Relaxed structures from a DFT study of the asymmetric 43.2° grain boundary (5 -8 4)/(-10 -2 1) (Σ35) in fluorite PtAl2

They can include metastable forms and reference structures, such as a clean host or a free molecule. Learned potentials proposed many of the starting structures, and made any amorphous part.

A form of the boundary (216 Al and 108 Pt atoms), relaxed in r2SCAN:
324
Lattice="13.2052 0 0.0122 6.6026 13.5313 0.0025 3.9877 2.5924 30.8077" pbc="T T T"
Pt 0 0 0
Al 4.606 1.64 0.161
Al 11.247 1.629 0.158
Pt 2.641 3.259 0.309
Al 7.278 4.86 0.437
Al 13.874 4.861 0.521
Pt 5.291 6.439 0.568
Al 9.912 8.045 0.691
Al 16.511 8.041 0.739
Pt 7.902 9.62 0.778
Al 12.533 11.243 0.991
Al 5.934 11.256 0.977
Pt 10.549 12.89 1.104
Al 1.97 0.996 1.3
Al 8.563 0.961 1.314
Pt 6.589 2.598 1.445
Al 4.603 4.217 1.639
Al 11.252 4.223 1.663
Pt 9.277 5.838 1.777
Al 7.254 7.411 1.896
Al 13.915 7.405 1.925
Pt 11.905 8.971 2.028
Al 9.919 10.583 2.025
Al 16.53 10.615 2.159
Pt 14.519 12.209 2.267
Al 5.928 0.315 2.403
Al 12.537 0.3 2.459
Pt 10.563 1.914 2.584
Al 8.611 3.546 2.647
Al 15.183 3.561 2.788
Pt 13.213 5.202 2.997
Al 4.66 6.742 3.058
Al 11.201 6.797 3.199
Pt 15.916 8.366 3.215
Al 7.231 9.986 3.207
Al 13.909 9.941 3.308
Pt 18.494 11.601 3.439
Al 9.87 13.252 3.53
Al 16.473 13.194 3.627
Pt 1.283 1.272 3.76
Al 5.851 2.851 3.871
Al 12.537 2.894 3.88
Pt 3.942 4.509 4.126
Al 8.589 6.169 4.202
Pt 9.253 10.961 4.344
Al 15.208 6.15 4.361
Pt 6.623 7.766 4.364
Al 11.277 9.323 4.472
Al 17.881 9.371 4.548
Al 13.847 12.591 4.645
Pt 5.218 0.591 4.851
Al 7.302 12.503 4.879
Al 9.805 2.16 4.996
Pt 7.885 3.835 5.025
Al 3.227 2.254 5.089
Al 5.922 5.513 5.354
Al 12.554 5.611 5.433
Al 8.541 8.904 5.529
Al 15.353 8.685 5.684
Pt 13.33 10.324 5.718
Pt 10.463 7.209 5.837
Al 11.166 11.788 5.754
Al 17.849 11.997 5.801
Pt 15.685 13.53 6.125
Al 13.783 1.467 6.214
Al 7.098 1.648 6.212
Pt 11.867 3.175 6.205
Al 9.962 4.705 6.2
Al 3.469 4.723 6.702
Pt 14.668 6.548 6.822
Al 12.643 8.205 6.78
Al 15.463 11.15 6.841
Al 6.075 7.994 6.881
Pt 17.484 9.715 7.03
Pt 8.995 11.288 7.115
Al 4.367 0.797 7.199
Al 11.092 0.977 7.203
Al 13.954 4.123 7.228
Pt 13.036 12.784 7.282
Pt 19.709 12.823 7.298
Al 7.335 4.12 7.388
Al 8.456 6.578 7.446
Pt 2.468 2.376 7.571
Pt 5.454 5.809 7.922
Al 16.783 7.449 8
Al 9.793 9.09 7.952
Al 6.898 10.268 8.151
Pt 5.456 2.854 8.34
Al 11.11 6.509 8.328
Al 13.474 10.584 8.394
Al 10.992 11.608 8.612
Al 17.77 11.698 8.628
Pt 9.472 4.475 8.693
Al 8.68 13.221 8.739
Al 15.234 13.131 8.752
Al 14.348 7.984 9.032
Pt 13.333 5.585 9.149
Pt 7.754 8.096 9.217
Al 12.662 0.789 9.346
Pt 11.837 9.053 9.406
Al 12.689 14.173 9.353
Pt 15.737 10.548 9.537
Al 10.066 2.096 9.565
Al 3.535 1.968 9.776
Al 7.464 3.221 9.91
Al 14.1 3.264 9.859
Al 4.734 4.515 10.07
Pt 19.824 11.988 10.103
Al 11.398 4.537 10.321
Al 15.399 5.826 10.514
Al 8.572 5.938 10.485
Al 5.86 7.05 10.499
Pt 10.595 13.184 10.555
Pt 8.091 0.968 10.806
Al 16.491 8.462 10.824
Al 12.427 7.138 10.936
Al 9.796 8.372 10.853
Al 7.22 9.712 11.123
Pt 12.074 2.299 11.174
Al 13.858 9.697 11.166
Al 11.267 10.849 11.372
Al 17.813 10.942 11.351
Pt 2.806 3.635 11.46
Al 15.236 12.142 11.584
Pt 6.641 4.863 11.686
Al 8.56 12.261 11.727
Pt 10.511 6.148 12.131
Al 12.627 13.55 12.089
Al 19.195 13.488 12.084
Pt 14.561 7.461 12.215
Al 10.029 1.345 12.403
Pt 18.452 8.669 12.373
Al 3.356 1.292 12.45
Al 7.334 2.561 12.688
Al 14.017 2.639 12.744
Pt 9.241 10 12.697
Pt 13.243 11.26 13.005
Al 4.732 3.898 13.073
Al 11.292 3.874 13.064
Al 8.558 5.122 13.345
Pt 17.156 12.526 13.257
Al 15.246 5.211 13.353
Al 5.96 6.493 13.53
Al 12.613 6.427 13.617
Pt 21.151 13.842 13.673
Al 16.548 7.719 13.801
Al 9.881 7.827 13.877
Pt 5.349 1.623 14
Al 7.233 9.026 13.987
Al 13.886 9.033 14.091
Pt 9.281 2.907 14.317
Al 11.246 10.305 14.298
Al 17.835 10.289 14.275
Pt 13.283 4.203 14.638
Al 8.558 11.558 14.607
Al 15.208 11.57 14.606
Pt 4.045 5.525 14.905
Al 12.567 12.853 14.906
Al 19.122 12.861 14.904
Pt 7.922 6.804 15.139
Al 16.531 14.129 15.195
Al 9.935 14.207 15.251
Pt 11.912 8.058 15.402
Al 13.889 1.908 15.554
Al 7.293 1.986 15.61
Pt 15.902 9.311 15.666
Al 4.702 3.254 15.9
Al 11.257 3.263 15.899
Pt 6.574 10.59 15.888
Al 8.616 4.546 16.199
Al 15.266 4.558 16.198
Pt 10.541 11.912 16.166
Al 5.989 5.826 16.53
Al 12.578 5.81 16.506
Pt 14.543 13.209 16.488
Al 9.938 7.082 16.714
Al 16.591 7.09 16.817
Pt 18.475 14.492 16.805
Al 13.943 8.288 16.928
Al 7.276 8.396 17.004
Pt 2.674 2.273 17.132
Al 11.211 9.688 17.188
Al 17.864 9.623 17.275
Pt 6.668 3.59 17.547
Al 8.578 10.904 17.452
Al 15.266 10.993 17.46
Al 12.533 12.242 17.74
Al 19.092 12.218 17.732
Pt 10.581 4.856 17.799
Pt 14.583 6.116 18.108
Al 9.807 13.477 18.061
Al 16.49 13.554 18.117
Pt 5.373 7.446 18.432
Al 13.795 14.77 18.402
Al 20.468 14.823 18.355
Pt 9.263 8.654 18.59
Al 4.629 2.628 18.72
Al 11.198 2.566 18.716
Pt 13.313 9.967 18.674
Al 15.264 3.855 19.078
Pt 17.183 11.253 19.118
Al 8.588 3.973 19.22
Pt 7.813 12.481 19.332
Al 12.557 5.266 19.433
Al 6.011 5.173 19.454
Al 9.966 6.419 19.639
Pt 11.75 13.817 19.631
Al 16.604 6.404 19.682
Al 11.397 8.977 19.869
Al 7.333 7.653 19.98
Al 14.028 7.744 19.952
Pt 15.733 15.147 19.999
Pt 13.229 2.931 20.25
Al 17.964 9.066 20.306
Al 15.252 10.178 20.32
Al 8.425 10.289 20.29
Al 12.426 11.578 20.483
Pt 4 4.128 20.702
Al 19.09 11.601 20.735
Al 9.724 12.851 20.945
Al 16.36 12.894 20.895
Al 20.289 14.147 21.029
Al 13.758 14.019 21.24
Pt 8.087 5.567 21.268
Pt 11.987 7.063 21.399
Al 11.135 1.943 21.452
Al 11.162 15.326 21.458
Pt 16.07 8.019 21.588
Pt 10.491 10.53 21.656
Al 9.476 8.131 21.773
Al 15.144 2.895 22.066
Al 8.59 2.984 22.052
Pt 14.352 11.64 22.111
Al 6.054 4.417 22.176
Al 12.832 4.507 22.193
Al 10.351 5.531 22.41
Al 12.714 9.607 22.476
Pt 18.368 13.262 22.465
Al 16.926 5.848 22.653
Al 7.041 8.666 22.805
Al 14.031 7.025 22.853
Pt 18.37 10.306 22.883
Pt 21.356 13.739 23.234
Al 15.368 9.537 23.358
Al 16.489 11.995 23.417
Pt 4.115 3.292 23.507
Pt 10.788 3.331 23.523
Al 9.87 11.993 23.576
Al 12.732 15.139 23.602
Al 19.457 15.319 23.605
Pt 14.829 4.827 23.69
Pt 6.34 6.401 23.774
Al 17.749 8.121 23.924
Al 8.361 4.966 23.964
Al 11.181 7.91 24.025
Pt 9.156 9.568 23.983
Al 20.355 11.393 24.103
Al 13.863 11.41 24.604
Pt 11.957 12.941 24.599
Al 16.726 14.467 24.593
Al 10.041 14.649 24.59
Pt 8.139 2.585 24.68
Al 5.975 4.119 25.003
Pt 13.361 8.906 24.968
Al 12.658 4.328 25.051
Pt 10.494 5.791 25.087
Al 8.471 7.431 25.121
Al 15.283 7.211 25.275
Al 11.27 10.504 25.372
Al 17.902 10.602 25.45
Al 20.597 13.862 25.716
Pt 15.939 12.281 25.78
Al 14.019 13.955 25.808
Al 16.522 3.612 25.926
Pt 18.606 15.524 25.954
Al 9.977 3.524 26.159
Al 5.943 6.744 26.257
Al 12.547 6.792 26.333
Pt 17.201 8.349 26.441
Al 8.616 9.965 26.444
Pt 14.571 5.154 26.46
Al 15.235 9.946 26.603
Pt 19.882 11.607 26.679
Al 11.287 13.221 26.925
Al 17.973 13.265 26.933
Pt 22.541 14.843 27.045
Al 7.351 2.921 27.178
Al 13.954 2.863 27.275
Pt 5.33 4.515 27.365
Al 9.915 6.175 27.497
Al 16.593 6.129 27.597
Pt 7.908 7.75 27.589
Al 12.623 9.319 27.606
Al 19.164 9.373 27.747
Pt 10.611 10.913 27.807
Al 8.641 12.554 28.016
Al 15.213 12.569 28.158
Pt 13.261 14.201 28.221
Al 11.287 15.815 28.346
Al 17.896 15.8 28.402
Pt 9.305 3.906 28.538
Al 7.294 5.5 28.646
Al 13.905 5.533 28.78
Pt 11.919 7.144 28.776
Al 9.909 8.71 28.88
Al 16.57 8.705 28.909
Pt 14.547 10.278 29.027
Al 12.572 11.893 29.142
Al 19.221 11.899 29.165
Pt 17.235 13.518 29.359
Al 21.854 15.119 29.504
Al 15.261 15.155 29.491
Pt 13.275 3.225 29.701
Al 11.291 4.873 29.813
Al 17.89 4.859 29.827
Pt 15.922 6.495 30.027
Al 7.313 8.075 30.066
Al 13.912 8.071 30.114
Pt 18.533 9.676 30.237
Al 9.95 11.254 30.283
Al 16.546 11.255 30.367
Pt 21.183 12.857 30.495
Al 12.577 14.487 30.647
Al 19.218 14.475 30.643

A form of the boundary (216 Al and 108 Pt atoms), relaxed in r2SCAN:
324
Lattice="13.2052 0 0.0025 6.6026 13.5313 0.0129 4.129 2.7037 30.8457" pbc="T T T"
Pt 0 0 0
Al 11.246 1.635 0.133
Al 4.596 1.615 0.153
Pt 2.644 3.249 0.295
Al 7.275 4.855 0.418
Al 13.865 4.849 0.468
Pt 5.292 6.44 0.591
Al 16.509 8.039 0.732
Al 9.925 8.055 0.717
Pt 7.92 9.632 0.835
Al 12.528 11.236 1.016
Al 5.941 11.256 0.992
Pt 10.539 12.871 1.134
Al 8.559 0.948 1.29
Al 1.972 0.99 1.302
Pt 6.58 2.581 1.419
Al 4.602 4.211 1.623
Al 11.244 4.203 1.618
Pt 9.274 5.827 1.756
Al 7.254 7.418 1.913
Al 13.924 7.407 1.902
Pt 11.92 8.972 2.062
Al 9.925 10.575 2.129
Al 16.528 10.615 2.17
Pt 14.519 12.203 2.277
Al 5.933 0.299 2.402
Al 12.525 0.308 2.451
Pt 10.552 1.908 2.559
Al 8.598 3.533 2.625
Al 15.176 3.555 2.764
Pt 13.214 5.185 2.923
Al 4.659 6.751 3.068
Al 11.195 6.789 3.172
Pt 15.915 8.371 3.21
Al 7.262 9.999 3.277
Al 13.909 9.942 3.351
Pt 18.491 11.599 3.44
Al 9.847 13.216 3.559
Al 16.475 13.192 3.626
Pt 1.274 1.287 3.749
Al 5.81 2.822 3.832
Al 12.509 2.902 3.892
Pt 3.936 4.497 4.106
Al 8.556 6.163 4.158
Al 15.224 6.14 4.304
Pt 6.62 7.76 4.395
Al 11.343 9.275 4.549
Pt 9.272 10.943 4.535
Al 17.882 9.371 4.579
Al 13.87 12.561 4.668
Pt 5.225 0.584 4.838
Al 7.272 12.543 4.777
Al 9.776 2.15 4.958
Pt 7.789 3.835 4.987
Al 3.216 2.242 5.082
Al 12.624 5.612 5.29
Al 5.862 5.532 5.38
Al 8.622 8.739 5.501
Al 15.345 8.666 5.674
Al 11.31 11.794 5.687
Pt 13.37 10.271 5.806
Al 17.901 12.019 5.812
Pt 10.58 7.169 5.879
Al 9.827 4.656 6.023
Pt 15.702 13.543 6.118
Al 13.746 1.48 6.203
Al 7.096 1.671 6.221
Pt 11.805 3.223 6.249
Al 3.439 4.687 6.682
Pt 14.674 6.478 6.728
Al 15.528 11.168 6.842
Al 6.112 7.937 6.934
Al 8.826 11.398 6.938
Pt 17.56 9.763 7.08
Al 4.424 0.834 7.2
Al 11.09 0.997 7.219
Al 13.949 4.082 7.238
Al 12.708 8.143 7.155
Pt 13.078 12.801 7.306
Pt 19.867 12.757 7.296
Al 7.28 4.242 7.378
Pt 2.463 2.351 7.576
Al 8.797 6.571 7.613
Al 11.531 5.519 7.729
Pt 5.298 5.826 7.956
Al 16.666 7.546 7.984
Al 9.926 9.04 7.998
Pt 5.459 2.898 8.336
Al 6.675 10.192 8.323
Al 13.611 10.545 8.428
Pt 9.486 4.346 8.631
Al 11.078 11.712 8.642
Al 17.799 11.889 8.632
Al 15.245 13.174 8.777
Al 8.711 13.434 8.812
Pt 13.465 5.581 9.167
Pt 7.829 8.115 9.195
Al 12.676 0.827 9.33
Pt 14.557 8.104 9.305
Al 12.719 14.23 9.37
Al 10.107 2.077 9.632
Pt 11.821 9.362 9.557
Pt 15.854 10.741 9.61
Al 3.575 2.078 9.796
Al 7.476 3.254 9.894
Al 14.14 3.294 9.911
Al 4.807 4.562 10.125
Pt 19.892 12.05 10.127
Al 11.446 4.587 10.291
Al 8.668 5.91 10.425
Al 15.548 5.96 10.496
Al 5.928 7.095 10.498
Pt 10.608 13.291 10.582
Pt 8.111 1.024 10.841
Al 12.479 7.257 10.778
Al 9.838 8.424 10.864
Al 16.53 8.629 10.894
Al 7.293 9.746 11.128
Pt 12.117 2.338 11.194
Al 13.892 9.798 11.172
Al 17.899 11.037 11.386
Pt 16.054 3.731 11.502
Al 11.287 10.988 11.46
Pt 6.726 4.917 11.704
Al 15.303 12.223 11.651
Al 8.615 12.313 11.768
Pt 10.606 6.214 12.064
Al 19.257 13.545 12.109
Al 12.649 13.614 12.116
Pt 14.603 7.541 12.249
Al 10.063 1.389 12.434
Pt 18.514 8.729 12.379
Al 3.398 1.384 12.481
Al 7.392 2.628 12.711
Pt 9.279 10.05 12.739
Al 14.062 2.7 12.765
Al 11.351 3.94 13.051
Al 4.794 3.977 13.09
Pt 13.3 11.336 13.055
Al 8.662 5.211 13.331
Pt 17.232 12.595 13.315
Al 15.294 5.306 13.362
Al 6.02 6.553 13.532
Al 12.653 6.519 13.588
Pt 21.208 13.909 13.705
Al 16.596 7.81 13.817
Al 9.954 7.864 13.87
Pt 5.396 1.697 14.021
Al 7.282 9.077 14.013
Al 13.95 9.109 14.118
Pt 9.348 2.983 14.326
Al 17.9 10.345 14.299
Al 11.288 10.37 14.342
Pt 13.335 4.289 14.627
Al 8.627 11.627 14.643
Al 15.274 11.646 14.648
Pt 17.299 5.615 14.917
Al 12.619 12.929 14.941
Al 19.196 12.923 14.942
Pt 7.984 6.866 15.14
Al 16.588 14.208 15.23
Al 9.994 14.262 15.276
Pt 11.971 8.131 15.421
Al 13.949 2 15.566
Al 7.355 2.053 15.613
Pt 15.959 9.396 15.703
Al 4.746 3.339 15.901
Al 11.324 3.333 15.901
Pt 6.644 10.647 15.926
Al 8.668 4.616 16.194
Al 15.315 4.635 16.199
Pt 10.608 11.972 16.215
Al 6.042 5.917 16.543
Al 12.654 5.892 16.501
Pt 14.595 13.279 16.517
Al 9.992 7.152 16.725
Al 16.661 7.185 16.829
Pt 18.547 14.564 16.821
Al 13.988 8.398 16.972
Al 7.346 8.452 17.025
Pt 2.734 2.353 17.138
Al 11.29 9.742 17.255
Al 17.922 9.708 17.311
Pt 6.711 3.667 17.528
Al 8.648 10.956 17.48
Al 15.281 11.05 17.512
Pt 10.642 4.926 17.787
Al 12.592 12.322 17.792
Al 19.148 12.285 17.753
Pt 14.664 6.212 18.104
Al 9.881 13.561 18.077
Al 16.551 13.634 18.132
Al 13.88 14.872 18.408
Al 20.545 14.878 18.362
Pt 5.429 7.533 18.463
Pt 9.34 8.72 18.594
Al 11.293 2.647 18.726
Al 4.685 2.716 18.733
Pt 13.337 10.048 18.779
Al 15.328 3.948 19.074
Pt 17.217 11.345 19.138
Al 8.64 4.038 19.192
Pt 7.889 12.53 19.341
Al 12.655 5.274 19.382
Al 6.043 5.224 19.457
Pt 11.825 13.924 19.649
Al 10.05 6.463 19.671
Al 16.649 6.516 19.715
Al 7.412 7.633 19.949
Al 14.105 7.838 19.978
Pt 15.832 15.238 20.001
Al 11.463 9.004 20.065
Pt 13.335 2.971 20.261
Al 18.014 9.166 20.345
Al 8.395 10.302 20.347
Al 15.275 10.352 20.417
Al 12.497 11.675 20.551
Pt 4.051 4.211 20.715
Al 19.135 11.699 20.718
Al 9.803 12.968 20.932
Al 16.467 13.007 20.948
Al 20.368 14.183 21.046
Pt 8.089 5.52 21.232
Al 13.835 14.185 21.21
Pt 12.122 6.9 21.286
Al 4.664 1.904 21.5
Al 11.223 2.032 21.473
Pt 9.386 8.158 21.538
Pt 16.113 8.147 21.648
Pt 10.478 10.681 21.675
Al 15.232 2.828 22.03
Al 8.698 3.087 22.066
Al 6.143 4.373 22.211
Al 12.865 4.55 22.2
Pt 14.457 11.915 22.212
Al 10.331 5.716 22.415
Al 17.267 6.07 22.519
Pt 18.484 13.364 22.507
Al 14.017 7.221 22.844
Al 7.276 8.716 22.859
Pt 18.644 10.436 22.887
Al 12.412 10.743 23.113
Al 15.145 9.691 23.229
Pt 21.48 13.911 23.267
Pt 4.076 3.505 23.546
Pt 10.865 3.461 23.537
Al 16.663 12.02 23.465
Al 9.994 12.179 23.604
Al 12.852 15.265 23.624
Al 19.519 15.428 23.643
Al 11.234 8.119 23.688
Pt 6.382 6.499 23.763
Al 15.116 4.864 23.904
Al 17.83 8.324 23.909
Al 8.415 5.094 24
Pt 9.269 9.784 24.115
Al 20.504 11.574 24.16
Pt 12.138 13.039 24.593
Al 16.847 14.591 24.621
Al 10.197 14.782 24.64
Pt 8.241 2.718 24.725
Al 14.116 11.606 24.819
Al 6.042 4.242 25.031
Pt 10.573 5.991 25.037
Pt 13.362 9.092 24.964
Al 12.632 4.467 25.156
Al 8.597 7.596 25.168
Al 15.32 7.522 25.341
Al 18.08 10.729 25.463
Al 11.319 10.649 25.553
Al 20.726 14.02 25.761
Pt 16.153 12.426 25.856
Al 14.166 14.112 25.884
Pt 18.717 15.678 26.005
Al 16.67 3.718 26.065
Al 10.073 3.701 26.174
Pt 14.67 5.319 26.307
Al 6.061 6.89 26.263
Al 12.6 6.986 26.294
Pt 17.322 8.502 26.448
Al 8.719 10.122 26.539
Al 15.386 10.099 26.684
Pt 20.007 11.765 26.737
Al 11.433 13.36 26.951
Al 18.132 13.439 27.01
Pt 22.669 14.974 27.094
Al 7.467 3.069 27.216
Al 14.096 3.045 27.284
Pt 5.451 4.662 27.402
Al 10.033 6.32 27.492
Al 16.68 6.262 27.566
Pt 8.027 7.89 27.633
Al 12.747 9.473 27.67
Al 19.283 9.511 27.775
Pt 10.729 11.077 27.919
Al 8.766 12.707 28.078
Al 15.345 12.728 28.218
Pt 13.39 14.353 28.284
Al 11.418 15.953 28.391
Al 18.009 15.963 28.441
Pt 9.423 4.058 28.565
Al 7.415 5.647 28.673
Al 14.017 5.687 28.713
Pt 12.023 7.29 28.78
Al 16.688 8.844 28.93
Al 10.018 8.855 28.941
Pt 14.668 10.435 29.087
Al 12.698 12.058 29.224
Al 19.341 12.05 29.219
Pt 17.362 13.681 29.424
Al 21.97 15.272 29.541
Al 15.383 15.313 29.552
Pt 13.404 3.39 29.708
Al 11.415 5.025 29.827
Al 18.001 5.006 29.85
Pt 16.022 6.63 30.007
Al 7.433 8.222 30.11
Al 14.017 8.207 30.126
Pt 18.65 9.821 30.252
Al 10.078 11.413 30.374
Al 16.667 11.407 30.424
Pt 21.298 13.013 30.548
Al 12.696 14.627 30.709
Al 19.346 14.647 30.689
